Relaxed crystal structures

EuI3 (Cmcm), relaxed in r2SCAN+rVV10:
{"group": "Cmcm", "cell": {"a": 4.3, "b": 14.224, "c": 9.886}, "sites": [["Eu", "4c", 0, 0.2454, 0.25], ["I", "4c", 0, 0.5837, 0.25], ["I", "8f", 0, 0.1408, 0.566]]}

VBr3 (R-3), relaxed in r2SCAN+rVV10:
{"group": "R-3", "cell": {"a": 6.418, "c": 18.371}, "sites": [["V", "6c", 0, 0, 0.1664], ["Br", "18f", 0.0008, 0.3545, 0.4208]]}

VBr3 (P-1), relaxed in r2SCAN+U+rVV10:
{"group": "P-1", "cell": {"a": 6.395, "b": 6.395, "c": 7.149, "alpha": 90.1, "beta": 116.46, "gamma": 118.97}, "sites": [["V", "2i", 0.1714, 0.3291, 0.0008], ["Br", "2i", 0.0098, 0.4314, 0.2367], ["Br", "2i", 0.3057, 0.0801, 0.2385], ["Br", "2i", 0.3383, 0.2735, 0.7612]]}

VBr3 (R-3), relaxed in optB88-vdW:
{"group": "R-3", "cell": {"a": 6.376, "c": 18.274}, "sites": [["V", "6c", 0, 0, 0.1667], ["Br", "18f", 0.0003, 0.3482, 0.42]]}

Au3F8 (P21/c), relaxed in r2SCAN+rVV10:
{"group": "P2_1/c", "cell": {"a": 5.117, "b": 10.645, "c": 7.63, "beta": 132.19}, "sites": [["Au", "2a", 0, 0, 0], ["Au", "4e", 0.1346, 0.1805, 0.4523], ["F", "4e", 0.0545, 0.6553, 0.7052], ["F", "4e", 0.1832, 0.5976, 0.3599], ["F", "4e", 0.3384, 0.0223, 0.6067], ["F", "4e", 0.4178, 0.2306, 0.2468]]}

CrBr3 (R-3), relaxed in r2SCAN+rVV10:
{"group": "R-3", "cell": {"a": 6.326, "c": 18.326}, "sites": [["Cr", "6c", 0, 0, 0.1664], ["Br", "18f", 0.0009, 0.352, 0.4218]]}
